Relaxed crystal structures

Ti3Co2Ga3 (P4/mmm), relaxed in r2SCAN:
{"group": "P4/mmm", "cell": {"a": 2.849, "c": 13.824}, "sites": [["Ga", "1a", 0, 0, 0], ["Co", "2h", 0.5, 0.5, 0.1066], ["Ti", "2g", 0, 0, 0.2173], ["Ga", "2h", 0.5, 0.5, 0.3601], ["Ti", "1b", 0, 0, 0.5]]}
